Relaxed structures: P-6m2 WN(0001) on Pnma TiSi(001)

7 cells of WN(0001) on 2 of TiSi(001), with [5-4-10] along [010]; the film is strained by −0.3% and −3.6% in the plane and +1.6% along its normal. The learned potential PET-MAD placed the film on the substrate, for up to three pairs of terminations. DFT then relaxed up to 6 Å on each side of the interface, with the rest of the substrate held and the rest of the film rigid, and the same atoms of each slab alone.

The interface (28 N, 20 Si, 20 Ti and 28 W atoms), relaxed in r2SCAN+rVV10:
96
Lattice="-7.2539 0 0 -3.6269 -6.4998 0 0 0 38.4" pbc="T T F"
Si -8.162 -6.284 7.675
Si -4.535 -6.284 7.675
Ti -6.35 -4.592 7.773
Ti -2.723 -4.592 7.773
Si -8.163 -2.946 8.6
Si -4.536 -2.946 8.6
Ti -6.349 -1.117 8.835
Ti -2.722 -1.117 8.835
Ti -8.162 -5.337 10.123
Ti -4.535 -5.337 10.123
Si -6.348 -3.519 10.158
Si -2.721 -3.519 10.158
Si -6.348 -0.286 11.234
Si -2.721 -0.286 11.234
Ti -8.161 -2.097 11.282
Ti -4.534 -2.097 11.282
Ti -6.347 -4.393 12.57
Ti -2.72 -4.393 12.57
Si -8.161 -6.214 12.653
Si -4.534 -6.214 12.653
Si -8.161 -2.964 13.703
Si -4.534 -2.964 13.703
Ti -6.351 -1.147 13.778
Ti -2.715 -1.139 13.791
Ti -4.535 -5.36 15.029
Ti -8.15 -5.335 15.002
Si -6.348 -3.545 15.192
Si -2.72 -3.534 15.154
Si -6.235 -0.23 16.186
Si -2.823 -0.23 16.235
Ti -8.161 -2.104 16.314
Ti -4.535 -2.126 16.278
Si -4.519 -6.198 17.476
Ti -2.696 -4.408 17.59
Ti -6.339 -4.466 17.701
Ti -6.477 -1.258 18.535
Si -4.524 -2.947 18.686
Ti -2.627 -1.115 18.678
Si -8.312 -5.898 18.884
Si -8.149 -3.062 18.87
W -4.188 -5.305 19.765
W -6.142 -3.35 20.729
W -6.632 -6.102 20.89
W -8.865 -4.331 20.93
W -3.574 -2.507 20.925
W -0.97 -1.489 20.913
W -5.696 -0.527 20.964
N -5.161 -2.139 22.338
N -8.26 -5.795 22.418
N -5.66 -4.872 22.432
N -7.734 -3.043 22.373
N -2.569 -1.152 22.359
N -3.055 -3.949 22.487
N -7.211 -0.272 22.487
W -6.684 -6.114 23.796
W -4.1 -5.2 23.757
W -8.745 -4.259 23.817
W -6.171 -3.349 23.763
W -3.578 -2.406 23.8
W -0.989 -1.507 23.8
W -5.643 -0.579 23.829
N -8.245 -5.817 25.247
N -5.658 -4.888 25.251
N -3.068 -3.953 25.259
N -7.722 -3.026 25.256
N -5.14 -2.109 25.253
N -2.547 -1.175 25.252
N -7.215 -0.25 25.266
W -6.674 -6.137 26.706
W -4.083 -5.209 26.706
W -8.747 -4.28 26.706
W -6.156 -3.352 26.706
W -3.565 -2.423 26.706
W -0.975 -1.495 26.706
W -5.638 -0.566 26.706
N -8.241 -5.819 28.101
N -5.65 -4.89 28.101
N -3.059 -3.962 28.101
N -7.723 -3.033 28.101
N -5.132 -2.104 28.101
N -2.541 -1.176 28.101
N -7.204 -0.247 28.101
W -6.688 -6.119 29.626
W -4.098 -5.19 29.626
W -8.761 -4.261 29.626
W -6.17 -3.333 29.626
W -3.579 -2.404 29.626
W -0.989 -1.476 29.626
W -5.652 -0.547 29.626
N -8.263 -5.795 30.779
N -5.672 -4.866 30.779
N -3.082 -3.938 30.779
N -7.745 -3.009 30.779
N -5.154 -2.081 30.779
N -2.564 -1.152 30.779
N -7.227 -0.224 30.779

The strained slab of P-6m2 WN(0001) alone (28 N and 28 W atoms), relaxed in r2SCAN+rVV10:
56
Lattice="-7.2539 0 0 -3.6269 -6.4998 0 0 0 23.04" pbc="T T F"
W -6.674 -6.157 6.56
W -4.084 -5.229 6.56
W -8.747 -4.3 6.56
W -6.156 -3.372 6.56
W -3.566 -2.443 6.56
W -0.975 -1.515 6.56
W -5.638 -0.586 6.56
N -8.268 -5.82 8.009
N -5.677 -4.892 8.009
N -3.087 -3.963 8.009
N -7.75 -3.035 8.009
N -5.159 -2.106 8.009
N -2.568 -1.178 8.009
N -7.232 -0.249 8.009
W -6.689 -6.139 9.44
W -4.099 -5.21 9.44
W -8.762 -4.282 9.44
W -6.171 -3.353 9.44
W -3.58 -2.425 9.44
W -0.99 -1.496 9.44
W -5.653 -0.568 9.44
N -8.249 -5.825 10.916
N -5.658 -4.896 10.916
N -3.067 -3.968 10.916
N -7.731 -3.039 10.916
N -5.14 -2.111 10.916
N -2.549 -1.182 10.916
N -7.212 -0.254 10.916
W -6.674 -6.143 12.362
W -4.083 -5.214 12.362
W -8.747 -4.286 12.362
W -6.156 -3.357 12.362
W -3.565 -2.429 12.362
W -0.975 -1.5 12.362
W -5.638 -0.572 12.362
N -8.241 -5.824 13.756
N -5.65 -4.896 13.756
N -3.059 -3.967 13.756
N -7.722 -3.038 13.756
N -5.132 -2.11 13.756
N -2.541 -1.181 13.756
N -7.204 -0.253 13.756
W -6.688 -6.124 15.282
W -4.098 -5.196 15.282
W -8.761 -4.267 15.282
W -6.17 -3.338 15.282
W -3.579 -2.41 15.282
W -0.989 -1.481 15.282
W -5.652 -0.553 15.282
N -8.263 -5.8 16.434
N -5.672 -4.872 16.434
N -3.082 -3.943 16.434
N -7.745 -3.015 16.434
N -5.154 -2.086 16.434
N -2.563 -1.158 16.434
N -7.227 -0.229 16.434
